Relaxed structures: Cmcm ZrSi2(010) on Fm-3m BaF2(111)

6 cells of ZrSi2(010) on 5 of BaF2(111), with [100] along [1-21]; the film is strained by +2.4% and −1.0% in the plane and −0.4% along its normal. The learned potential PET-MAD placed the film on the substrate, for up to three pairs of terminations. DFT then relaxed up to 6 Å on each side of the interface, with the rest of the substrate held and the rest of the film rigid, and the same atoms of each slab alone.

The strained slab of Cmcm ZrSi2(010) alone (48 Si and 24 Zr atoms), relaxed in r2SCAN+rVV10:
72
Lattice="0 7.5386 0 -10.881 -3.7693 0 0 0 25.6" pbc="T T F"
Si -10.5 -0.336 5.92
Si -3.241 -0.336 5.974
Si -6.878 3.434 5.975
Zr -8.692 -2.214 6.535
Zr -8.691 1.542 6.535
Zr -5.059 1.549 6.541
Zr -1.427 1.554 6.534
Zr -5.059 5.318 6.541
Zr -1.427 5.313 6.535
Si -6.873 -0.336 7.228
Si -10.499 3.433 7.225
Si -3.244 3.433 7.227
Si -8.859 -0.338 8.539
Si -4.884 -0.333 8.538
Si -1.604 -0.338 8.532
Si -8.509 3.436 8.531
Si -5.23 3.431 8.539
Si -1.255 3.436 8.538
Zr -10.498 -2.321 9.504
Zr -6.872 -2.121 9.505
Zr -6.872 1.449 9.505
Zr -10.498 1.649 9.504
Zr -3.243 1.648 9.505
Zr -3.243 5.219 9.505
Si -8.684 -2.221 11.631
Si -10.498 -0.336 11.613
Si -6.871 -0.336 11.613
Si -3.244 -0.336 11.613
Si -8.684 1.548 11.631
Si -5.057 1.548 11.631
Si -1.43 1.548 11.631
Si -10.498 3.433 11.613
Si -6.871 3.433 11.613
Si -3.244 3.433 11.613
Si -5.057 5.318 11.631
Si -1.43 5.318 11.631
Zr -8.685 -0.336 13.755
Zr -5.058 -0.337 13.755
Zr -1.431 -0.337 13.755
Zr -8.685 3.433 13.755
Zr -5.058 3.433 13.755
Zr -1.431 3.433 13.755
Si -10.498 -2.221 14.53
Si -6.871 -2.221 14.53
Si -10.498 1.548 14.53
Si -6.871 1.548 14.53
Si -3.244 1.548 14.53
Si -3.244 5.317 14.53
Si -8.686 -2.224 16.105
Si -8.686 1.546 16.105
Si -5.059 1.546 16.105
Si -1.432 1.546 16.105
Si -5.059 5.315 16.105
Si -1.432 5.315 16.105
Zr -10.499 -0.34 16.814
Zr -6.872 -0.34 16.814
Zr -3.245 -0.34 16.814
Zr -10.499 3.429 16.814
Zr -6.872 3.429 16.814
Zr -3.245 3.429 16.814
Si -10.496 -2.22 18.971
Si -6.87 -2.22 18.971
Si -8.689 -0.342 18.989
Si -5.062 -0.342 18.989
Si -1.435 -0.342 18.989
Si -10.496 1.55 18.971
Si -6.87 1.55 18.971
Si -3.243 1.55 18.971
Si -8.689 3.428 18.989
Si -5.062 3.428 18.989
Si -1.435 3.428 18.989
Si -3.243 5.319 18.971

The interface (30 Ba, 60 F, 48 Si and 24 Zr atoms), relaxed in r2SCAN+rVV10:
162
Lattice="0 7.5386 0 -10.881 -3.7693 0 0 0 48" pbc="T T F"
F -8.704 -0.002 6.832
F -4.352 -0.002 6.832
F -6.528 3.768 6.832
F -2.176 3.768 6.832
F 0 7.537 6.832
Ba -8.708 -2.518 7.657
Ba -6.532 1.251 7.657
Ba -2.179 1.251 7.657
Ba -4.355 5.02 7.657
Ba -0.003 5.02 7.657
F -6.529 -1.26 8.565
F -8.706 2.509 8.565
F -4.353 2.509 8.565
F -0.001 2.509 8.565
F -2.177 6.278 8.565
F -8.704 -2.511 10.301
F -6.528 1.258 10.301
F -2.175 1.258 10.301
F -4.352 5.028 10.301
F 0.001 5.027 10.301
Ba -6.533 -1.257 11.211
Ba -8.709 2.512 11.211
Ba -4.357 2.512 11.211
Ba -0.004 2.512 11.211
Ba -2.181 6.282 11.211
F -8.705 0 12.112
F -4.352 0 12.112
F 0 0 12.112
F -6.529 3.769 12.112
F -2.176 3.769 12.112
F -6.529 -1.256 13.889
F -8.705 2.513 13.889
F -4.352 2.513 13.889
F 0 2.513 13.889
F -2.176 6.282 13.889
Ba -8.705 0 14.777
Ba -4.352 0 14.777
Ba 0 0 14.777
Ba -6.529 3.769 14.777
Ba -2.176 3.769 14.777
F -8.705 -2.513 15.665
F -6.529 1.256 15.665
F -2.176 1.256 15.665
F -4.352 5.026 15.665
F 0 5.026 15.665
F -8.705 0 17.442
F -4.352 0 17.442
F 0 0 17.442
F -6.529 3.769 17.442
F -2.176 3.769 17.442
Ba -8.705 -2.513 18.331
Ba -6.529 1.256 18.331
Ba -2.176 1.256 18.331
Ba -4.352 5.026 18.331
Ba 0 5.026 18.331
F -6.529 -1.256 19.219
F -8.705 2.513 19.219
F -4.352 2.513 19.219
F 0 2.513 19.219
F -2.176 6.282 19.219
F -8.705 -2.513 20.996
F -6.529 1.256 20.996
F -2.176 1.256 20.996
F -4.352 5.026 20.996
F 0 5.026 20.996
Ba -6.539 -1.241 21.871
Ba -8.675 2.506 21.927
Ba -4.368 2.51 21.921
Ba -0.017 2.516 21.864
Ba -2.151 6.281 21.866
F -8.738 -0.015 22.741
F -4.316 -0.029 22.702
F -10.873 -3.752 22.817
F -6.514 3.783 22.773
F -2.187 3.808 22.829
F -6.541 -1.487 24.516
F -10.832 -1.141 24.489
F -6.546 1.233 24.514
F -2.183 6.417 24.573
F -4.131 2.508 24.676
F -8.86 2.571 24.66
Ba -4.488 -0.054 25.284
Ba -8.628 -0.016 25.353
Ba -6.503 3.654 25.43
Ba -10.858 -3.678 25.474
Ba -2.156 3.888 25.499
F -4.402 5.125 26.525
F -8.458 -2.375 26.551
F -0.421 5.312 26.703
F -1.077 1.899 26.827
Si -6.329 -0.192 28.256
Si -2.685 -0.25 28.503
Si -9.9 -0.261 28.847
Si -9.881 3.489 28.825
Si -6.283 3.466 28.805
Zr -4.514 5.41 28.837
Zr -8.088 -2.149 28.893
Si -2.719 3.502 28.907
Zr -0.86 1.624 29.011
Zr -0.849 5.395 28.959
Zr -8.075 1.589 29.117
Zr -4.503 1.567 29.092
Si -6.287 -2.163 31.106
Si -8.104 -0.3 31.133
Si -4.483 -0.3 31.114
Si -0.849 -0.282 31.12
Si -4.485 3.495 31.135
Si -0.858 3.492 31.147
Si -2.693 5.366 31.135
Si -9.883 -2.177 31.159
Si -9.963 1.598 31.193
Si -6.291 1.574 31.203
Si -2.623 1.581 31.189
Si -8.086 3.499 31.151
Zr -9.917 -0.289 33.299
Zr -6.29 -0.289 33.299
Zr -2.663 -0.289 33.299
Zr -9.917 3.481 33.299
Zr -6.29 3.481 33.299
Zr -2.663 3.481 33.299
Si -8.104 -2.174 34.075
Si -8.104 1.596 34.075
Si -4.477 1.596 34.075
Si -0.85 1.596 34.075
Si -4.477 5.365 34.075
Si -0.85 5.365 34.075
Si -9.917 -2.174 35.629
Si -6.29 -2.174 35.629
Si -9.917 1.596 35.629
Si -6.29 1.596 35.629
Si -2.663 1.596 35.629
Si -2.663 5.365 35.629
Zr -8.104 -0.289 36.406
Zr -4.476 -0.289 36.406
Zr -0.85 -0.289 36.406
Zr -8.104 3.481 36.406
Zr -4.476 3.481 36.406
Zr -0.85 3.481 36.406
Si -8.105 -2.173 38.538
Si -8.105 1.597 38.538
Si -4.478 1.597 38.538
Si -0.851 1.597 38.538
Si -4.478 5.366 38.538
Si -0.851 5.366 38.538
Si -9.917 -0.287 38.569
Si -6.29 -0.287 38.569
Si -2.663 -0.287 38.569
Si -9.917 3.482 38.569
Si -6.29 3.482 38.569
Si -2.663 3.482 38.569
Zr -9.92 -2.175 40.661
Zr -6.293 -2.175 40.661
Zr -9.92 1.594 40.661
Zr -6.293 1.594 40.661
Zr -2.666 1.594 40.661
Zr -2.666 5.363 40.661
Si -8.106 -0.291 41.213
Si -4.479 -0.291 41.213
Si -0.852 -0.291 41.213
Si -8.106 3.478 41.213
Si -4.479 3.478 41.213
Si -0.852 3.478 41.213

The strained slab of Cmcm ZrSi2(010) alone (48 Si and 24 Zr atoms), relaxed in r2SCAN+rVV10:
72
Lattice="0 7.5386 0 -10.881 -3.7693 0 0 0 25.92" pbc="T T F"
Si -9.88 -0.271 6.686
Si -6.251 -0.271 6.69
Si -2.624 -0.271 6.687
Si -9.879 3.498 6.69
Si -6.253 3.498 6.697
Si -2.625 3.498 6.689
Zr -8.066 -2.154 7.189
Zr -8.066 1.612 7.189
Zr -4.438 1.614 7.189
Zr -0.812 1.614 7.189
Zr -4.438 5.382 7.189
Zr -0.811 5.382 7.189
Si -9.878 -2.155 9.331
Si -6.252 -2.155 9.332
Si -8.065 -0.271 9.295
Si -4.438 -0.271 9.295
Si -0.811 -0.271 9.295
Si -9.878 1.613 9.331
Si -6.252 1.613 9.332
Si -2.625 1.614 9.331
Si -8.066 3.498 9.296
Si -4.438 3.498 9.296
Si -0.811 3.498 9.295
Si -2.625 5.383 9.331
Zr -9.879 -0.271 11.457
Zr -6.252 -0.271 11.457
Zr -2.625 -0.271 11.457
Zr -9.879 3.498 11.457
Zr -6.252 3.498 11.457
Zr -2.625 3.498 11.457
Si -8.065 -2.156 12.232
Si -8.065 1.613 12.232
Si -4.438 1.613 12.232
Si -0.811 1.613 12.232
Si -4.438 5.383 12.232
Si -0.811 5.383 12.232
Si -9.879 -2.156 13.787
Si -6.252 -2.156 13.787
Si -9.879 1.613 13.787
Si -6.252 1.613 13.787
Si -2.625 1.613 13.787
Si -2.625 5.383 13.787
Zr -8.065 -0.271 14.563
Zr -4.438 -0.271 14.563
Zr -0.811 -0.271 14.563
Zr -8.065 3.498 14.563
Zr -4.438 3.498 14.563
Zr -0.811 3.498 14.563
Si -8.067 -2.155 16.695
Si -9.879 -0.27 16.726
Si -6.252 -0.27 16.726
Si -2.624 -0.27 16.726
Si -8.067 1.614 16.695
Si -4.44 1.614 16.695
Si -0.813 1.614 16.695
Si -9.879 3.5 16.726
Si -6.252 3.5 16.726
Si -2.624 3.5 16.726
Si -4.44 5.383 16.695
Si -0.813 5.383 16.695
Zr -9.882 -2.158 18.819
Zr -6.255 -2.158 18.819
Zr -9.882 1.612 18.819
Zr -6.255 1.611 18.819
Zr -2.628 1.611 18.819
Zr -2.628 5.381 18.819
Si -8.068 -0.274 19.37
Si -4.441 -0.274 19.37
Si -0.814 -0.274 19.37
Si -8.068 3.495 19.37
Si -4.441 3.495 19.37
Si -0.814 3.495 19.37

The interface (30 Ba, 60 F, 48 Si and 24 Zr atoms), relaxed in r2SCAN+rVV10:
162
Lattice="0 7.5386 0 -10.881 -3.7693 0 0 0 48" pbc="T T F"
F -8.704 -0.002 6.89
F -4.352 -0.002 6.89
F -6.528 3.768 6.89
F -2.176 3.768 6.89
F 0 7.537 6.89
Ba -8.708 -2.518 7.715
Ba -6.532 1.251 7.715
Ba -2.179 1.251 7.715
Ba -4.355 5.02 7.715
Ba -0.003 5.02 7.715
F -6.529 -1.26 8.623
F -8.706 2.509 8.623
F -4.353 2.509 8.623
F -0.001 2.509 8.623
F -2.177 6.278 8.623
F -8.704 -2.511 10.36
F -6.528 1.258 10.36
F -2.175 1.258 10.36
F -4.352 5.028 10.36
F 0.001 5.027 10.36
Ba -6.533 -1.257 11.269
Ba -8.709 2.512 11.269
Ba -4.357 2.512 11.269
Ba -0.004 2.512 11.269
Ba -2.181 6.282 11.269
F -8.705 0 12.17
F -4.352 0 12.17
F 0 0 12.17
F -6.529 3.769 12.17
F -2.176 3.769 12.17
F -6.529 -1.256 13.947
F -8.705 2.513 13.947
F -4.352 2.513 13.947
F 0 2.513 13.947
F -2.176 6.282 13.947
Ba -8.705 0 14.836
Ba -4.352 0 14.836
Ba 0 0 14.836
Ba -6.529 3.769 14.836
Ba -2.176 3.769 14.836
F -8.705 -2.513 15.724
F -6.529 1.256 15.724
F -2.176 1.256 15.724
F -4.352 5.026 15.724
F 0 5.026 15.724
F -8.705 0 17.501
F -4.352 0 17.501
F 0 0 17.501
F -6.529 3.769 17.501
F -2.176 3.769 17.501
Ba -8.705 -2.513 18.389
Ba -6.529 1.256 18.389
Ba -2.176 1.256 18.389
Ba -4.352 5.026 18.389
Ba 0 5.026 18.389
F -6.529 -1.256 19.278
F -8.705 2.513 19.278
F -4.352 2.513 19.278
F 0 2.513 19.278
F -2.176 6.282 19.278
F -8.705 -2.513 21.055
F -6.529 1.256 21.055
F -2.176 1.256 21.055
F -4.352 5.026 21.055
F 0 5.026 21.055
Ba -6.539 -1.239 21.937
Ba -8.684 2.476 21.947
Ba -0.02 2.477 21.945
Ba -2.166 6.3 21.933
Ba -4.353 2.502 21.988
F -4.352 -0.057 22.743
F -8.75 -0.034 22.843
F -10.836 3.736 22.838
F -6.57 3.796 22.797
F -2.135 3.796 22.79
F -6.498 1.222 24.42
F -2.205 1.225 24.419
F -6.46 -1.499 24.679
F -10.614 -1.226 24.743
F -8.971 2.544 24.739
F -4.351 2.825 24.708
F -2.243 6.043 24.673
Ba -4.351 0.068 25.299
Ba -8.478 0.027 25.436
Ba -0.225 0.027 25.427
Ba -6.617 3.592 25.396
Ba -2.085 3.598 25.387
F -4.354 5.166 26.896
F -8.089 -2.307 26.987
F -0.58 5.229 26.971
Si -2.514 -0.177 28.534
Si -6.177 -0.143 28.529
Si -0.704 1.747 28.544
Si -7.972 1.818 28.506
Si -4.359 5.68 28.531
Si -8.016 -1.822 28.637
Si -4.363 1.7 28.622
Si -0.684 5.693 28.626
Si -2.565 3.282 28.734
Si -9.822 -0.307 28.755
Si -6.117 3.323 28.772
Si -9.786 3.489 28.758
Zr -6.162 5.293 30.703
Zr -2.542 5.283 30.694
Zr -9.791 -2.237 30.848
Zr -9.79 1.534 30.827
Zr -6.166 1.532 30.846
Zr -2.538 1.523 30.838
Si -7.975 -0.367 31.537
Si -4.351 -0.38 31.535
Si -4.352 3.412 31.534
Si -0.731 3.416 31.547
Si -0.728 7.161 31.535
Si -7.971 3.419 31.551
Si -9.791 -0.356 33.111
Si -6.164 -0.356 33.111
Si -2.537 -0.356 33.111
Si -9.791 3.413 33.111
Si -6.164 3.413 33.111
Si -2.537 3.413 33.111
Zr -7.978 -2.241 33.887
Zr -7.978 1.529 33.887
Zr -4.351 1.529 33.887
Zr -0.724 1.529 33.887
Zr -4.351 5.298 33.887
Zr -0.724 5.298 33.887
Si -9.791 -2.24 36.03
Si -7.977 -0.355 36.011
Si -4.35 -0.355 36.011
Si -9.791 1.529 36.03
Si -6.164 1.529 36.03
Si -2.537 1.529 36.03
Si -7.977 3.414 36.011
Si -4.35 3.414 36.011
Si -0.723 3.414 36.011
Si -6.164 5.298 36.03
Si -2.537 5.298 36.03
Si -0.723 7.183 36.011
Zr -9.792 -0.359 38.128
Zr -6.165 -0.359 38.128
Zr -2.538 -0.359 38.128
Zr -9.792 3.411 38.128
Zr -6.165 3.411 38.128
Zr -2.538 3.411 38.128
Si -7.979 -2.243 39.021
Si -7.979 1.527 39.021
Si -4.352 1.527 39.021
Si -0.725 1.527 39.021
Si -4.352 5.296 39.021
Si -0.725 5.296 39.021
Si -9.793 -2.244 40.722
Si -9.793 1.525 40.722
Si -6.166 1.525 40.722
Si -2.539 1.525 40.722
Si -6.166 5.295 40.722
Si -2.539 5.295 40.722
Zr -7.981 -0.357 41.026
Zr -4.354 -0.357 41.026
Zr -7.981 3.412 41.026
Zr -4.354 3.412 41.026
Zr -0.727 3.412 41.026
Zr -0.727 7.181 41.026

The strained slab of Cmcm ZrSi2(010) alone (48 Si and 24 Zr atoms), relaxed in r2SCAN+rVV10:
72
Lattice="0 7.5386 0 -10.881 -3.7693 0 0 0 25.6" pbc="T T F"
Si -7.97 -2.349 6.571
Si -9.784 -0.464 6.601
Si -6.157 -0.464 6.601
Si -2.53 -0.464 6.6
Si -7.97 1.42 6.571
Si -4.343 1.42 6.571
Si -0.716 1.42 6.571
Si -9.784 3.305 6.601
Si -6.157 3.305 6.601
Si -2.53 3.305 6.6
Si -4.343 5.19 6.571
Si -0.716 5.19 6.571
Zr -9.784 -2.349 8.827
Zr -9.784 1.42 8.827
Zr -6.157 1.42 8.827
Zr -2.53 1.42 8.827
Zr -6.157 5.189 8.827
Zr -2.53 5.189 8.827
Si -7.971 -0.464 9.472
Si -4.344 -0.465 9.472
Si -7.971 3.305 9.472
Si -4.344 3.305 9.472
Si -0.717 3.305 9.472
Si -0.717 7.074 9.472
Si -9.785 -0.465 11.072
Si -6.158 -0.465 11.072
Si -2.531 -0.465 11.072
Si -9.785 3.305 11.072
Si -6.158 3.305 11.072
Si -2.531 3.305 11.072
Zr -7.971 -2.349 11.848
Zr -7.971 1.42 11.848
Zr -4.344 1.42 11.848
Zr -0.717 1.42 11.848
Zr -4.344 5.189 11.848
Zr -0.717 5.189 11.848
Si -9.784 -2.349 13.991
Si -7.971 -0.464 13.972
Si -4.344 -0.464 13.972
Si -9.784 1.42 13.991
Si -6.157 1.42 13.991
Si -2.53 1.42 13.991
Si -7.971 3.305 13.972
Si -4.344 3.305 13.972
Si -0.717 3.305 13.972
Si -6.157 5.19 13.991
Si -2.53 5.19 13.991
Si -0.717 7.075 13.972
Zr -9.786 -0.467 16.089
Zr -6.159 -0.467 16.089
Zr -2.532 -0.467 16.089
Zr -9.786 3.302 16.089
Zr -6.159 3.302 16.089
Zr -2.532 3.302 16.089
Si -7.972 -2.351 16.982
Si -7.972 1.418 16.982
Si -4.345 1.418 16.982
Si -0.718 1.418 16.982
Si -4.345 5.188 16.982
Si -0.718 5.188 16.982
Si -9.787 -2.353 18.683
Si -9.787 1.417 18.683
Si -6.16 1.417 18.683
Si -2.533 1.417 18.683
Si -6.16 5.186 18.683
Si -2.533 5.186 18.683
Zr -7.975 -0.466 18.987
Zr -4.348 -0.466 18.987
Zr -7.975 3.303 18.987
Zr -4.348 3.303 18.987
Zr -0.721 3.303 18.987
Zr -0.721 7.073 18.987
